Relaxed crystal structures

Ti3Ta (Fm-3m), relaxed in r2SCAN+rVV10:
{"group": "Fm-3m", "cell": {"a": 6.514}, "sites": [["Ta", "4a", 0, 0, 0], ["Ti", "4b", 0.5, 0.5, 0.5], ["Ti", "8c", 0.25, 0.25, 0.25]]}

TaF3 (Pm-3m), relaxed in r2SCAN+rVV10:
{"group": "Pm-3m", "cell": {"a": 4.122}, "sites": [["Ta", "1a", 0, 0, 0], ["F", "3d", 0.5, 0, 0]]}

TaCl3 (P-62m), relaxed in r2SCAN+rVV10:
{"group": "P-62m", "cell": {"a": 6.291, "c": 5.701}, "sites": [["Ta", "2e", 0, 0, 0.2243], ["Cl", "3f", 0.3345, 0, 0], ["Cl", "3g", 0.6905, 0, 0.5]]}

TaAu3 (I4/mmm), relaxed in r2SCAN+rVV10:
{"group": "I4/mmm", "cell": {"a": 4.287, "c": 7.418}, "sites": [["Ta", "2a", 0, 0, 0], ["Au", "2b", 0, 0, 0.5], ["Au", "4d", 0, 0.5, 0.25]]}

TaF3 (Pm-3m), relaxed in LDA:
{"group": "Pm-3m", "cell": {"a": 4.04}, "sites": [["Ta", "1a", 0, 0, 0], ["F", "3d", 0.5, 0, 0]]}

TaF3 (C2/m), relaxed in r2SCAN+rVV10:
{"group": "C2/m", "cell": {"a": 14.26, "b": 2.819, "c": 5.192, "beta": 93.2}, "sites": [["Ta", "4i", 0.3335, 0, 0.0078], ["F", "4i", 0.2174, 0, 0.2924], ["F", "4i", 0.1057, 0, 0.7452], ["F", "4i", 0.4347, 0, 0.7921]]}

TaF3 (Immm), relaxed in r2SCAN+rVV10:
{"group": "Immm", "cell": {"a": 4.112, "b": 2.636, "c": 9.093}, "sites": [["Ta", "2a", 0, 0, 0], ["F", "2b", 0, 0.5, 0.5], ["F", "4j", 0.5, 0, 0.3218]]}

TaF3 (Immm), relaxed in rev-vdW-DF2:
{"group": "Immm", "cell": {"a": 4.12, "b": 2.66, "c": 9.397}, "sites": [["Ta", "2a", 0, 0, 0], ["F", "2b", 0, 0.5, 0.5], ["F", "4j", 0.5, 0, 0.3271]]}

TaF3 (C2/m), relaxed in r2SCAN+rVV10:
{"group": "C2/m", "cell": {"a": 9.299, "b": 4.079, "c": 5.563, "beta": 107.54}, "sites": [["Ta", "4i", 0.0001, 0, 0.2183], ["F", "4i", 0.5065, 0, 0.2664], ["F", "4i", 0.1889, 0, 0.0956], ["F", "4i", 0.1602, 0, 0.5814]]}

TaZn3 (Pm-3m), relaxed in r2SCAN+rVV10:
{"group": "Pm-3m", "cell": {"a": 3.874}, "sites": [["Ta", "1a", 0, 0, 0], ["Zn", "3c", 0, 0.5, 0.5]]}
